Relaxed structures from a DFT study of a Ge vacancy near the interface of pseudomorphic Si0.75Ge0.25 on Si(001)

They can include metastable forms and reference structures, such as a clean host or a free molecule. Learned potentials proposed many of the starting structures, and made any amorphous part.

A periodic cell (Ge59Si420, charge -1, net moment 1 μB), relaxed in HSE06:
479
Lattice="12.174 12.174 0 -12.174 12.174 0 0 0 32.9198" pbc="T T T"
Si -0.609 1.856 0.698
Ge -1.831 5.469 0.717
Si 1.833 6.679 0.712
Si -6.704 7.928 0.712
Si 5.469 7.928 0.698
Ge -3.054 9.132 0.715
Ge 9.119 9.142 0.715
Ge 0.632 10.305 0.689
Si -7.902 11.566 0.723
Si 4.272 11.566 0.713
Si -4.26 12.772 0.686
Si 7.915 12.776 0.691
Si -0.609 14.03 0.691
Si -9.135 15.205 0.717
Si 3.04 15.209 0.711
Si -5.495 16.464 0.687
Si 6.68 16.466 0.698
Ge -1.831 17.654 0.713
Si 1.832 18.863 0.708
Ge 0.632 22.49 0.692
Si 6.103 6.114 2.049
Ge 0.014 0.029 2.098
Si -1.202 3.631 2.116
Si 2.411 4.847 2.071
Si -6.065 6.116 2.065
Si -2.426 7.303 2.12
Si 1.233 8.474 2.109
Si -7.315 9.738 2.098
Si 4.862 9.737 2.082
Si -3.705 10.977 2.088
Si 8.468 10.984 2.097
Ge 0.014 12.197 2.084
Si -8.512 13.39 2.09
Si 3.663 13.391 2.078
Ge -4.865 14.619 2.081
Ge 7.311 14.62 2.091
Si -1.203 15.811 2.102
Si 2.41 17.03 2.06
Si -2.423 19.491 2.12
Si 1.237 20.661 2.107
Ge 4.258 5.492 3.45
Ge 4.249 17.677 3.449
Si -4.271 18.897 3.429
Si -3.009 3.033 3.491
Si 0.608 4.271 3.473
Si -4.261 6.718 3.453
Si -0.594 7.88 3.471
Si -9.133 9.136 3.479
Si 3.05 9.127 3.459
Si -5.501 10.352 3.473
Si 6.663 10.359 3.47
Ge -1.869 11.566 3.494
Ge 10.303 11.576 3.51
Si -10.306 12.784 3.481
Si 1.869 12.783 3.462
Si -6.699 13.971 3.471
Si 5.467 13.971 3.469
Si -3.01 15.209 3.472
Si 0.606 16.457 3.454
Si -0.588 20.083 3.469
Si 3.615 7.317 4.848
Si -4.872 8.524 4.815
Si 7.291 8.522 4.795
Si -1.205 9.693 4.814
Si -9.701 10.975 4.84
Si 2.479 10.966 4.808
Si -6.077 12.179 4.849
Ge -3.649 17.066 4.837
Si 0.013 18.27 4.841
Si -1.198 21.888 4.836
Ge 1.217 2.433 4.891
Ge -3.643 4.883 4.87
Si 0.006 6.074 4.866
Si 6.076 12.18 4.855
Si -2.451 13.422 4.885
Si 9.715 13.424 4.915
Ge 1.209 14.61 4.858
Ge -7.287 15.798 4.899
Ge 4.865 15.801 4.885
Si 3.61 19.495 4.862
Si 1.826 6.676 6.233
Ge -6.692 7.888 6.231
Ge 5.481 7.885 6.221
Ge -3.026 9.097 6.23
Ge 0.63 10.334 6.18
Si -7.902 11.619 6.214
Si 4.243 11.619 6.218
Si -4.275 12.823 6.229
Si 7.874 12.822 6.241
Si -1.796 17.674 6.209
Si 1.815 18.85 6.242
Ge -3.041 21.261 6.209
Ge 0.623 22.54 6.239
Si -0.64 1.828 6.293
Si 3.046 3.046 6.307
Si -1.79 5.47 6.269
Si -0.639 14.002 6.258
Si 3.021 15.222 6.287
Si -5.44 16.427 6.287
Si 6.7 16.428 6.278
Si 2.433 4.876 7.638
Si -2.455 7.252 7.64
Si 1.206 8.492 7.584
Ge -7.27 9.803 7.627
Ge 4.871 9.788 7.617
Ge -3.597 11.015 7.646
Ge 8.538 10.981 7.626
Si 0.014 12.162 7.576
Si -8.485 13.4 7.644
Si 3.617 13.403 7.636
Si -4.819 14.614 7.646
Si 7.275 14.616 7.642
Si -1.226 15.869 7.572
Si 2.403 17.029 7.639
Si -6.082 18.226 7.643
Si 6.062 18.216 7.649
Si -2.448 19.428 7.62
Si 1.213 20.669 7.602
Si 0.01 0.03 7.662
Si -1.225 3.654 7.659
Si 0.61 4.273 9.015
Si 4.267 5.446 9.003
Si -4.284 6.646 8.989
Ge -0.622 7.936 9.021
Ge 2.986 9.154 9.019
Si -5.425 10.382 9.024
Si 6.708 10.354 9.015
Si -1.729 11.64 9.04
Si 10.382 11.572 9.038
Si -10.319 12.81 9.003
Si 1.764 12.807 8.982
Si -6.648 14.037 8.999
Si 5.433 14.025 8.996
Si -2.964 15.21 9.003
Si 9.106 15.201 9.01
Si 0.562 16.405 8.992
Si 4.228 17.596 9.005
Si -4.251 18.813 8.99
Ge -0.616 20.071 9.022
Ge 3.019 21.32 9.015
Si 0.747 14.462 10.336
Si 1.261 2.459 10.368
Si -3.762 4.822 10.366
Si 0.002 6.081 10.396
Ge 3.647 7.272 10.418
Ge -4.85 8.511 10.391
Ge 7.328 8.498 10.385
Si -1.204 9.804 10.422
Si -9.727 11.009 10.388
Si 2.33 11.005 10.38
Ge 6.095 12.198 10.388
Ge -5.852 12.274 10.41
Si 9.725 13.382 10.377
Si -1.897 13.588 10.387
Si -7.285 15.824 10.395
Si 4.676 15.755 10.405
Si -3.642 17.008 10.363
Si 0 18.209 10.397
Ge 3.648 19.431 10.423
Si -1.196 21.933 10.421
Ge -0.583 1.796 11.748
Ge -1.9 5.503 11.735
Si 2.724 15.124 11.731
Si 6.572 16.387 11.747
Si 3.055 3.071 11.763
Si 1.781 6.708 11.806
Si -6.676 7.87 11.798
Si 5.5 7.871 11.801
Si -3.022 9.188 11.783
Si 0.557 10.479 11.823
Ge -7.835 11.622 11.756
Ge 4.185 11.584 11.765
Si 7.943 12.785 11.793
Si -3.886 12.923 11.773
Si -5.45 16.426 11.754
Ge -1.8 17.513 11.807
Si 1.789 18.82 11.794
Si -3.006 21.292 11.791
Si 0.651 22.522 11.77
Si 2.442 4.887 13.148
Si -2.488 7.349 13.138
Si 1.21 8.593 13.118
Si -0.081 12.375 13.138
Si -8.534 13.428 13.146
Si 3.526 13.41 13.146
Si -4.764 14.642 13.133
Si 7.29 14.615 13.122
Ge -1.116 15.426 13.067
Si 2.372 16.989 13.149
Si -2.447 19.433 13.132
Si 1.244 20.686 13.12
Ge -1.231 3.661 13.176
Ge -7.272 9.724 13.183
Ge 4.866 9.715 13.181
Si 8.536 10.944 13.151
Si -3.583 11.02 13.153
Si -6.065 18.23 13.156
Si 6.066 18.217 13.156
Si 0.022 24.304 13.162
Si 0.644 4.261 14.518
Si 4.269 5.48 14.522
Si -4.285 6.698 14.515
Ge -0.628 7.959 14.511
Si -5.41 10.385 14.53
Si 6.726 10.354 14.547
Si 10.357 11.549 14.512
Si -1.78 11.58 14.541
Si -10.328 12.745 14.508
Si 1.768 12.738 14.533
Ge -6.649 14.006 14.502
Ge 5.427 14.003 14.503
Si 9.07 15.246 14.528
Si -3.007 15.268 14.547
Si 0.566 16.379 14.506
Si 4.221 17.622 14.502
Si -4.255 18.868 14.53
Ge -0.618 20.104 14.51
Si 3.026 21.279 14.54
Si 3.003 9.112 14.555
Ge 1.236 2.416 15.908
Si -3.669 4.891 15.901
Ge 0.017 6.079 15.923
Si 3.656 7.296 15.9
Si -4.856 8.534 15.884
Si 7.314 8.519 15.897
Si -1.227 9.779 15.936
Si -9.74 10.937 15.894
Si 2.413 10.943 15.908
Si -6.08 12.156 15.92
Si 6.063 12.153 15.907
Ge -2.471 13.398 15.932
Ge 9.709 13.393 15.898
Ge 1.233 14.596 15.937
Si -7.282 15.853 15.906
Si 4.857 15.852 15.917
Si -3.645 17.06 15.914
Ge 0.006 18.218 15.918
Si 3.648 19.453 15.886
Si -1.23 21.937 15.918
Si -6.694 7.917 17.239
Si -0.619 1.826 17.301
Si -1.853 5.466 17.287
Si 1.865 6.7 17.305
Si 5.483 7.917 17.26
Si -3.048 9.128 17.277
Si 9.126 9.13 17.275
Si 0.605 10.35 17.292
Si -7.918 11.553 17.261
Si 4.241 11.552 17.269
Si -4.299 12.767 17.321
Si 7.864 12.77 17.289
Si -0.62 14 17.325
Si -9.085 15.224 17.285
Si 3.075 15.226 17.313
Si -5.468 16.449 17.275
Si 6.688 16.449 17.267
Si -1.851 17.647 17.309
Si 1.855 18.864 17.293
Si 0.606 22.527 17.268
Si -6.089 6.101 18.628
Si 6.087 6.095 18.636
Si -2.439 7.304 18.64
Si 1.224 8.525 18.649
Si -7.309 9.729 18.625
Si 4.866 9.735 18.634
Si 8.506 10.95 18.641
Si 12.171 12.17 18.643
Si -8.511 13.384 18.634
Si 3.662 13.382 18.646
Si -4.882 14.617 18.649
Si 7.292 14.616 18.634
Si -2.438 19.485 18.649
Si 1.221 20.698 18.632
Si -1.227 3.652 18.651
Si 2.451 4.864 18.651
Si -3.665 10.94 18.656
Si -0.003 12.17 18.662
Si -1.228 15.827 18.667
Si 2.445 17.046 18.662
Si 0.61 4.262 20
Si 4.269 5.482 20.011
Si -4.266 6.698 20
Si -0.608 7.908 20
Si -9.131 9.133 19.997
Si 3.047 9.133 20.009
Si -5.491 10.334 20.006
Si 6.687 10.342 20.006
Si -1.834 11.556 20.011
Si 10.339 11.561 19.998
Si -10.345 12.785 19.995
Si 1.83 12.784 20.008
Si -6.699 14 20.011
Si 5.48 13.998 20.009
Si -3.055 15.214 20.016
Si 9.119 15.213 20.003
Si 0.608 16.441 20.012
Si 4.27 17.662 20.009
Si -4.266 18.876 20.006
Si -0.605 20.09 20
Si 1.216 2.434 21.36
Si -3.659 4.869 21.361
Si 0.001 6.086 21.363
Si 3.652 7.306 21.369
Si -4.876 8.516 21.37
Si 7.299 8.522 21.371
Si -1.22 9.732 21.367
Si -9.737 10.96 21.359
Si 2.438 10.959 21.369
Si -6.089 12.169 21.364
Si 6.09 12.172 21.367
Si -2.441 13.385 21.369
Si 9.734 13.387 21.362
Si 1.218 14.611 21.367
Si -7.306 15.826 21.37
Si 4.871 15.829 21.366
Si -3.659 17.047 21.367
Si 0 18.267 21.368
Si 3.652 19.485 21.366
Si -1.219 21.913 21.362
Si -0.611 1.825 22.72
Si 3.038 3.047 22.725
Si -1.829 5.476 22.72
Si 1.824 6.697 22.727
Si -6.699 7.912 22.732
Si 5.476 7.913 22.732
Si -3.047 9.126 22.728
Si 9.13 9.13 22.727
Si 0.608 10.347 22.725
Si -7.915 11.567 22.725
Si 4.262 11.568 22.729
Si -4.264 12.776 22.729
Si 7.914 12.777 22.728
Si -0.611 13.999 22.725
Si 3.043 15.222 22.726
Si -5.48 16.434 22.731
Si 6.696 16.433 22.728
Si -1.828 17.654 22.725
Si 1.826 18.875 22.727
Si 0.608 22.525 22.72
Si -0.001 0.002 24.084
Si -1.22 3.651 24.083
Si 2.431 4.871 24.087
Si 6.085 6.086 24.09
Si -2.436 7.3 24.086
Si 1.215 8.523 24.088
Si -7.306 9.742 24.087
Si 4.869 9.741 24.089
Si -3.653 10.953 24.09
Si 8.524 10.954 24.09
Si -0.002 12.174 24.086
Si -8.525 13.394 24.084
Si 3.652 13.395 24.086
Si -4.871 14.605 24.087
Si 7.305 14.605 24.087
Si -1.219 15.827 24.085
Si 2.433 17.047 24.086
Si 6.085 18.259 24.089
Si -2.436 19.478 24.087
Si 1.216 20.701 24.085
Si 0.605 4.263 25.447
Si 4.258 5.478 25.447
Si -4.261 6.692 25.448
Si -0.612 7.912 25.448
Si -9.132 9.135 25.446
Si 3.042 9.133 25.447
Si -5.48 10.347 25.45
Si 6.695 10.346 25.449
Si -1.827 11.566 25.45
Si 10.349 11.567 25.449
Si -10.35 12.787 25.446
Si 1.824 12.786 25.446
Si -6.698 13.999 25.446
Si 5.478 13.999 25.447
Si -3.044 15.215 25.447
Si 9.13 15.215 25.447
Si 0.607 16.437 25.447
Si 4.259 17.652 25.448
Si -4.26 18.868 25.449
Si -0.609 20.089 25.448
Si 1.216 2.438 26.808
Si -3.655 4.864 26.809
Si -0.004 6.087 26.81
Si 3.65 7.306 26.804
Si -4.868 8.519 26.807
Si 7.306 8.52 26.808
Si -1.219 9.739 26.809
Si -9.74 10.961 26.806
Si 2.434 10.961 26.807
Si -6.09 12.174 26.808
Si 6.085 12.173 26.808
Si -2.435 13.392 26.812
Si 9.74 13.392 26.812
Si 1.217 14.613 26.809
Si -7.306 15.825 26.806
Si 4.869 15.825 26.807
Si -3.655 17.039 26.809
Si -0.001 18.263 26.809
Si 3.65 19.481 26.804
Si -1.216 21.915 26.81
Si -0.607 1.83 28.173
Si 3.044 3.046 28.168
Si -1.83 5.473 28.17
Si 1.826 6.698 28.167
Si -6.696 7.91 28.163
Si 5.478 7.91 28.163
Si -3.045 9.132 28.171
Si 9.131 9.133 28.17
Si 0.61 10.35 28.167
Si -7.916 11.568 28.17
Si 4.258 11.568 28.171
Si -4.265 12.783 28.169
Si 7.91 12.783 28.168
Si -0.607 14.004 28.172
Si 3.045 15.22 28.169
Si -5.482 16.431 28.169
Si 6.692 16.431 28.17
Si -1.828 17.649 28.168
Si 1.827 18.874 28.168
Si 0.611 22.525 28.168
Si -1.218 3.653 29.54
Si 2.436 4.873 29.527
Si 6.078 6.084 29.526
Si -2.441 7.3 29.526
Si 1.22 8.525 29.527
Si -7.302 9.736 29.521
Si 4.872 9.736 29.52
Si -3.654 10.96 29.532
Si 8.522 10.961 29.531
Si -12.168 12.177 29.529
Si 0.005 12.176 29.528
Si -8.522 13.397 29.532
Si 3.653 13.397 29.534
Si -4.876 14.605 29.533
Si 7.299 14.605 29.532
Si -1.217 15.828 29.538
Si 2.438 17.049 29.528
Si 6.079 18.258 29.527
Si -2.439 19.476 29.523
Si 1.222 20.701 29.529
Si 0.617 4.264 30.893
Si 4.255 5.48 30.897
Si -4.273 6.695 30.884
Si -0.61 7.906 30.878
Si -9.118 9.128 30.89
Si 3.053 9.125 30.886
Si -5.484 10.349 30.888
Si 6.691 10.351 30.886
Si -1.822 11.573 30.885
Si 10.352 11.576 30.886
Si -10.344 12.786 30.895
Si 1.829 12.785 30.894
Si -6.701 14.001 30.903
Si 5.475 14.003 30.903
Si -3.05 15.213 30.892
Si 9.123 15.212 30.894
Si 0.617 16.441 30.891
Si 4.257 17.656 30.899
Si -4.271 18.871 30.88
Si -0.61 20.085 30.877
Si -3.681 4.864 32.239
Si 0.021 6.096 32.248
Si -4.901 8.514 32.242
Si 7.276 8.517 32.238
Si -1.221 9.733 32.219
Si -9.696 10.965 32.241
Si 2.476 10.96 32.238
Si -3.68 17.042 32.235
Si 0.021 18.276 32.244
Si -1.22 21.913 32.221
Si 1.221 2.439 32.258
Si 3.648 7.304 32.264
Si -6.089 12.17 32.26
Si 6.088 12.172 32.258
Si -2.431 13.392 32.259
Si 9.744 13.393 32.263
Si 1.222 14.614 32.254
Si -7.319 15.828 32.264
Si 4.859 15.831 32.266
Si 3.652 19.481 32.267

A periodic cell (Ge59Si420, charge -2), relaxed in HSE06:
479
Lattice="12.174 12.174 0 -12.174 12.174 0 0 0 32.9198" pbc="T T T"
Si -0.599 1.857 0.699
Ge -1.822 5.476 0.725
Si 1.844 6.681 0.724
Si -6.693 7.938 0.721
Si 5.477 7.927 0.709
Ge -3.046 9.141 0.725
Ge 9.129 9.138 0.718
Ge 0.636 10.311 0.698
Si -7.889 11.572 0.73
Si 4.277 11.569 0.719
Si -4.25 12.777 0.696
Si 7.922 12.778 0.691
Si -0.601 14.033 0.7
Si -9.121 15.205 0.725
Si 3.047 15.213 0.719
Si -5.484 16.463 0.697
Si 6.691 16.477 0.706
Ge -1.822 17.651 0.722
Si 1.84 18.864 0.716
Ge 0.641 22.489 0.697
Ge 0.029 0.032 2.1
Si -1.189 3.634 2.118
Si 2.432 4.847 2.082
Si -6.048 6.131 2.079
Si -2.412 7.313 2.131
Si 1.24 8.48 2.117
Si 4.867 9.741 2.089
Si -7.294 9.752 2.11
Si -3.69 10.987 2.103
Si 8.481 10.985 2.093
Ge 0.022 12.203 2.099
Si -8.488 13.395 2.104
Si 3.668 13.394 2.087
Ge -4.846 14.623 2.097
Ge 7.321 14.623 2.091
Si -1.192 15.812 2.117
Si 2.419 17.033 2.072
Si -6.057 18.287 2.06
Si -2.412 19.489 2.129
Si 1.247 20.662 2.117
Si -4.254 18.888 3.444
Si -2.998 3.036 3.488
Si 0.622 4.274 3.476
Ge 4.282 5.484 3.471
Si -4.243 6.742 3.474
Si -0.584 7.895 3.488
Si -9.116 9.147 3.48
Si 3.053 9.136 3.47
Si -5.481 10.37 3.496
Si 6.679 10.358 3.466
Ge -1.857 11.577 3.518
Ge 10.316 11.576 3.508
Si -10.289 12.79 3.484
Si 1.875 12.79 3.478
Si -6.674 13.971 3.495
Si 5.478 13.976 3.47
Si -2.993 15.207 3.496
Si 0.617 16.456 3.472
Ge 4.263 17.685 3.454
Si -0.577 20.077 3.482
Si 3.623 7.319 4.848
Si 7.304 8.522 4.795
Si -4.836 8.557 4.849
Si -1.189 9.708 4.842
Si -9.68 10.985 4.844
Si 2.479 10.973 4.827
Si 6.096 12.18 4.846
Si -1.185 21.89 4.838
Ge 1.239 2.439 4.895
Ge -3.631 4.886 4.864
Si 0.017 6.078 4.867
Si -6.036 12.193 4.892
Si -2.432 13.428 4.924
Si 9.732 13.426 4.91
Ge 1.212 14.611 4.885
Ge -7.243 15.794 4.934
Ge 4.876 15.805 4.887
Ge -3.627 17.063 4.866
Si 0.021 18.265 4.864
Si 3.633 19.512 4.862
Si 1.837 6.679 6.235
Ge -6.67 7.906 6.235
Ge 5.491 7.883 6.214
Ge 0.632 10.365 6.223
Si -7.881 11.628 6.224
Si 4.268 11.62 6.207
Si 7.892 12.823 6.234
Si 1.839 18.866 6.235
Ge -3.028 21.258 6.21
Ge 0.639 22.55 6.235
Si -0.623 1.833 6.289
Si -1.782 5.473 6.263
Ge -2.999 9.156 6.292
Si -4.237 12.841 6.3
Si -0.627 14.008 6.308
Si -9.106 15.22 6.317
Si 3.037 15.229 6.295
Si -5.388 16.4 6.345
Si 6.715 16.435 6.274
Si -1.775 17.648 6.253
Si 2.445 4.877 7.639
Si -2.445 7.253 7.632
Si 1.213 8.492 7.586
Ge -7.237 9.818 7.639
Ge 4.883 9.786 7.607
Ge 8.549 10.982 7.622
Si 3.655 13.4 7.626
Si 7.3 14.62 7.633
Si 2.427 17.055 7.632
Si -6.075 18.228 7.636
Si 6.083 18.228 7.643
Si -2.441 19.426 7.625
Si 1.231 20.682 7.597
Si 0.027 0.037 7.661
Si -1.211 3.658 7.652
Si 0.015 12.182 7.655
Si -8.453 13.407 7.66
Si -1.225 15.85 7.654
Ge -3.502 11.088 7.77
Si -4.705 14.626 7.761
Si 0.623 4.265 9.012
Si 4.28 5.44 9.003
Si -4.268 6.654 8.987
Ge -0.617 7.913 9.012
Ge 3.001 9.15 9.011
Ge -9.135 9.156 9.013
Si -5.394 10.403 9.046
Si 6.714 10.359 9.009
Si 10.393 11.58 9.032
Si -10.3 12.81 9.004
Si 1.823 12.826 8.983
Si -6.607 14.035 9.017
Si 5.464 14.033 8.983
Si 9.123 15.208 9.004
Si 0.613 16.42 8.993
Si 4.253 17.612 8.993
Si -4.257 18.819 8.985
Ge -0.603 20.086 9.012
Si -2.828 15.111 9.223
Si -1.652 11.77 9.261
Si 0.886 14.507 10.341
Si -3.655 17.013 10.343
Si 1.268 2.453 10.367
Si -3.737 4.83 10.361
Si 0.014 6.068 10.391
Ge 3.657 7.266 10.412
Ge -4.843 8.513 10.395
Ge 7.325 8.504 10.379
Si -1.198 9.765 10.411
Si -9.722 11.009 10.393
Si 2.338 10.992 10.37
Ge 6.1 12.202 10.38
Ge -5.833 12.277 10.449
Si 9.729 13.387 10.372
Si -7.277 15.819 10.399
Si 4.737 15.778 10.387
Si 0.006 18.226 10.383
Ge 3.655 19.436 10.416
Si -1.194 21.942 10.415
Si -1.532 13.627 11.004
Ge -0.58 1.794 11.746
Ge -1.886 5.503 11.735
Si 2.814 15.154 11.691
Si 6.602 16.404 11.738
Si 1.8 6.666 11.798
Si -6.675 7.871 11.795
Si 5.502 7.87 11.799
Si -3.021 9.183 11.791
Si 9.15 9.164 11.78
Si 0.586 10.345 11.799
Ge -7.832 11.617 11.76
Ge 4.188 11.578 11.752
Si 7.94 12.803 11.785
Si -3.877 12.909 11.83
Si -9.112 15.227 11.763
Si -5.448 16.422 11.76
Ge -1.859 17.658 11.767
Si 1.789 18.831 11.782
Si 0.649 22.525 11.767
Si -0.222 12.252 12.914
Ge -1.308 15.559 12.909
Si 2.445 4.858 13.149
Si -2.496 7.34 13.138
Si 1.232 8.52 13.123
Si 8.521 10.971 13.148
Si 3.512 13.412 13.113
Si -4.827 14.614 13.146
Si 7.278 14.622 13.116
Si 2.372 16.986 13.115
Si -2.48 19.508 13.135
Si 1.233 20.687 13.116
Ge -1.236 3.654 13.174
Ge -7.293 9.713 13.185
Ge 4.861 9.713 13.175
Si -3.648 10.987 13.176
Si -8.553 13.411 13.15
Si -6.074 18.226 13.154
Si 6.059 18.218 13.151
Si 0.011 24.301 13.161
Si 1.649 12.74 14.371
Si 0.507 16.329 14.377
Si 0.638 4.251 14.518
Si 4.261 5.477 14.523
Si -4.295 6.691 14.516
Ge -0.632 7.941 14.508
Si 6.716 10.358 14.541
Si -1.806 11.537 14.501
Si 10.346 11.549 14.51
Si -10.345 12.738 14.511
Ge -6.692 14.004 14.522
Ge 5.406 13.995 14.489
Si 9.06 15.241 14.526
Si -3.065 15.278 14.522
Si 4.205 17.62 14.491
Si -4.273 18.879 14.527
Ge -0.631 20.113 14.504
Si 3.009 21.272 14.539
Si 3.001 9.101 14.55
Si -5.447 10.353 14.552
Si 2.349 10.973 15.819
Ge 1.177 14.57 15.845
Ge -0.023 18.171 15.845
Ge 1.223 2.408 15.911
Si -3.683 4.883 15.899
Ge 0.006 6.067 15.924
Si 3.648 7.293 15.902
Si -4.88 8.512 15.897
Si 7.299 8.524 15.895
Si -1.243 9.767 15.923
Si -9.752 10.931 15.895
Si -6.1 12.147 15.921
Si 6.044 12.155 15.897
Ge -2.473 13.391 15.875
Ge 9.696 13.389 15.898
Si 4.837 15.845 15.9
Si -7.307 15.852 15.918
Si -3.67 17.063 15.906
Si 3.63 19.444 15.88
Si -1.239 21.938 15.918
Si -6.716 7.899 17.245
Si 4.187 11.559 17.214
Si -0.633 1.821 17.303
Si -1.866 5.458 17.286
Si 1.854 6.696 17.302
Si 5.47 7.918 17.259
Si -3.061 9.119 17.27
Si 9.115 9.129 17.27
Si 0.591 10.351 17.264
Si -7.933 11.547 17.264
Si -4.298 12.767 17.29
Si 7.846 12.765 17.283
Si -0.641 13.993 17.289
Si -9.105 15.224 17.294
Si 3.025 15.21 17.25
Si 6.669 16.439 17.258
Si -5.485 16.451 17.273
Si -1.862 17.639 17.283
Si 1.819 18.835 17.25
Si 0.595 22.525 17.268
Si 6.075 6.096 18.636
Si -2.451 7.298 18.636
Si 1.212 8.53 18.633
Si -7.324 9.72 18.622
Si 4.83 9.748 18.603
Si -3.675 10.941 18.639
Si 8.492 10.948 18.636
Si -0.019 12.17 18.636
Si 12.159 12.166 18.644
Si -8.524 13.379 18.635
Si 3.629 13.383 18.609
Si -4.888 14.611 18.632
Si 7.276 14.611 18.628
Si -1.241 15.819 18.643
Si 2.419 17.026 18.627
Si 6.067 18.26 18.627
Si -2.444 19.477 18.633
Si 1.201 20.675 18.607
Si -1.241 3.647 18.652
Si 2.434 4.864 18.656
Si 0.595 4.26 20.003
Si 4.258 5.48 20.009
Si -4.279 6.691 19.995
Si -0.618 7.909 19.991
Si 3.032 9.133 19.998
Si -5.5 10.332 19.995
Si 6.66 10.345 19.984
Si -1.844 11.554 19.996
Si 10.325 11.558 19.995
Si -10.357 12.781 19.996
Si 1.811 12.781 19.989
Si -6.704 13.995 20.001
Si 5.451 13.993 19.985
Si -3.063 15.211 20.002
Si 9.104 15.208 20
Si 0.591 16.432 19.994
Si 4.243 17.643 19.989
Si -4.272 18.873 19.997
Si -0.617 20.083 19.99
Si 3.023 21.289 19.982
Si -9.75 10.947 21.349
Si 1.207 2.432 21.36
Si -3.67 4.866 21.358
Si -0.009 6.088 21.36
Si 3.642 7.308 21.363
Si -4.885 8.514 21.361
Si 7.284 8.524 21.353
Si -1.229 9.733 21.357
Si 2.425 10.96 21.357
Si -6.097 12.165 21.357
Si 6.071 12.173 21.351
Si -2.449 13.383 21.358
Si 9.723 13.385 21.36
Si 1.205 14.606 21.355
Si -7.311 15.822 21.364
Si 4.854 15.82 21.354
Si -3.665 17.043 21.358
Si -0.009 18.259 21.356
Si 3.637 19.471 21.352
Si -1.23 21.908 21.355
Si -0.621 1.823 22.719
Si 3.033 3.044 22.721
Si -1.838 5.476 22.717
Si 1.816 6.698 22.723
Si -6.711 7.906 22.719
Si 5.468 7.912 22.724
Si -3.054 9.124 22.72
Si 9.116 9.129 22.715
Si 0.598 10.347 22.718
Si -7.925 11.559 22.715
Si 4.25 11.566 22.721
Si -4.271 12.773 22.721
Si 7.898 12.776 22.719
Si -0.62 13.996 22.717
Si 3.03 15.216 22.719
Si -5.485 16.432 22.724
Si 6.681 16.428 22.719
Si -1.836 17.651 22.717
Si 1.815 18.868 22.72
Si 0.597 22.52 22.716
Si -1.225 3.651 24.081
Si 2.427 4.87 24.083
Si 6.08 6.085 24.084
Si -2.443 7.3 24.083
Si 1.209 8.524 24.084
Si -7.312 9.735 24.079
Si 4.863 9.741 24.083
Si -3.658 10.951 24.085
Si 8.514 10.954 24.083
Si -0.008 12.173 24.082
Si 12.166 12.173 24.081
Si -8.53 13.388 24.078
Si 3.644 13.393 24.082
Si -4.875 14.603 24.082
Si 7.296 14.604 24.081
Si -1.224 15.825 24.08
Si 2.426 17.043 24.081
Si 6.077 18.256 24.081
Si -2.444 19.477 24.078
Si 1.209 20.696 24.08
Si 0.602 4.262 25.444
Si 4.255 5.477 25.444
Si -4.267 6.69 25.444
Si -0.616 7.912 25.446
Si 3.038 9.134 25.444
Si -5.485 10.343 25.444
Si 6.689 10.346 25.446
Si -1.831 11.565 25.447
Si 10.342 11.566 25.445
Si -10.355 12.784 25.443
Si 1.819 12.785 25.445
Si -6.702 13.996 25.441
Si 5.471 13.998 25.444
Si -3.048 15.213 25.444
Si 9.124 15.214 25.443
Si 0.602 16.436 25.444
Si 4.253 17.65 25.444
Si -4.265 18.867 25.445
Si -0.617 20.088 25.442
Si 3.037 21.306 25.442
Si 1.215 2.438 26.807
Si -3.657 4.865 26.807
Si -0.004 6.088 26.809
Si 3.649 7.306 26.803
Si -4.87 8.519 26.806
Si 7.304 8.52 26.806
Si -1.22 9.74 26.809
Si -9.741 10.96 26.804
Si 2.433 10.961 26.807
Si -6.091 12.172 26.805
Si 6.082 12.174 26.807
Si -2.436 13.392 26.811
Si 9.737 13.393 26.81
Si 1.215 14.613 26.808
Si -7.307 15.824 26.802
Si 4.867 15.825 26.806
Si -3.656 17.039 26.806
Si -0.004 18.263 26.807
Si 3.649 19.48 26.802
Si -1.219 21.914 26.807
Si -0.607 1.83 28.173
Si 3.045 3.046 28.168
Si -1.83 5.474 28.17
Si 1.826 6.699 28.167
Si -6.697 7.91 28.163
Si 5.477 7.91 28.163
Si -3.045 9.132 28.171
Si 9.13 9.133 28.169
Si 0.61 10.35 28.168
Si -7.916 11.567 28.17
Si 4.258 11.569 28.173
Si -4.266 12.782 28.168
Si 7.908 12.783 28.169
Si -0.608 14.005 28.173
Si 3.044 15.222 28.17
Si -5.483 16.431 28.168
Si 6.691 16.432 28.171
Si -1.83 17.649 28.168
Si 1.826 18.874 28.167
Si 0.611 22.524 28.167
Si -1.214 3.655 29.541
Si 2.44 4.874 29.529
Si 6.081 6.084 29.527
Si -2.437 7.301 29.529
Si 1.223 8.526 29.53
Si -7.298 9.737 29.523
Si 4.874 9.736 29.523
Si -3.651 10.961 29.533
Si 8.524 10.961 29.532
Si -12.164 12.178 29.53
Si 0.008 12.178 29.53
Si -8.518 13.397 29.533
Si 3.656 13.4 29.537
Si -4.872 14.606 29.533
Si 7.301 14.607 29.535
Si -1.215 15.83 29.54
Si 2.441 17.051 29.531
Si 6.082 18.26 29.53
Si -2.437 19.476 29.526
Si 1.226 20.702 29.531
Si 0.622 4.265 30.897
Si 4.26 5.481 30.901
Si -4.268 6.699 30.888
Si -0.605 7.907 30.884
Si -9.113 9.13 30.894
Si 3.057 9.127 30.891
Si -5.479 10.352 30.892
Si 6.694 10.351 30.89
Si -1.819 11.576 30.888
Si 10.356 11.576 30.887
Si -10.339 12.786 30.898
Si 1.832 12.787 30.898
Si -6.695 14.003 30.905
Si 5.479 14.008 30.909
Si -3.046 15.214 30.895
Si 9.128 15.215 30.896
Si 0.621 16.442 30.895
Si 4.261 17.66 30.905
Si -4.268 18.871 30.884
Si -0.605 20.084 30.879
Si -3.672 4.87 32.244
Si -4.892 8.52 32.248
Si 7.281 8.517 32.243
Si -1.215 9.738 32.224
Si -9.686 10.967 32.248
Si 2.48 10.963 32.243
Si -3.672 17.043 32.241
Si -1.212 21.913 32.223
Si 1.233 2.44 32.263
Si 0.031 6.098 32.256
Si 3.655 7.306 32.271
Si -6.078 12.175 32.265
Si 6.092 12.175 32.261
Si -2.423 13.395 32.265
Si 9.751 13.395 32.263
Si 1.228 14.617 32.261
Si -7.309 15.83 32.27
Si 4.867 15.838 32.275
Si 0.028 18.277 32.25
Si 3.661 19.486 32.276
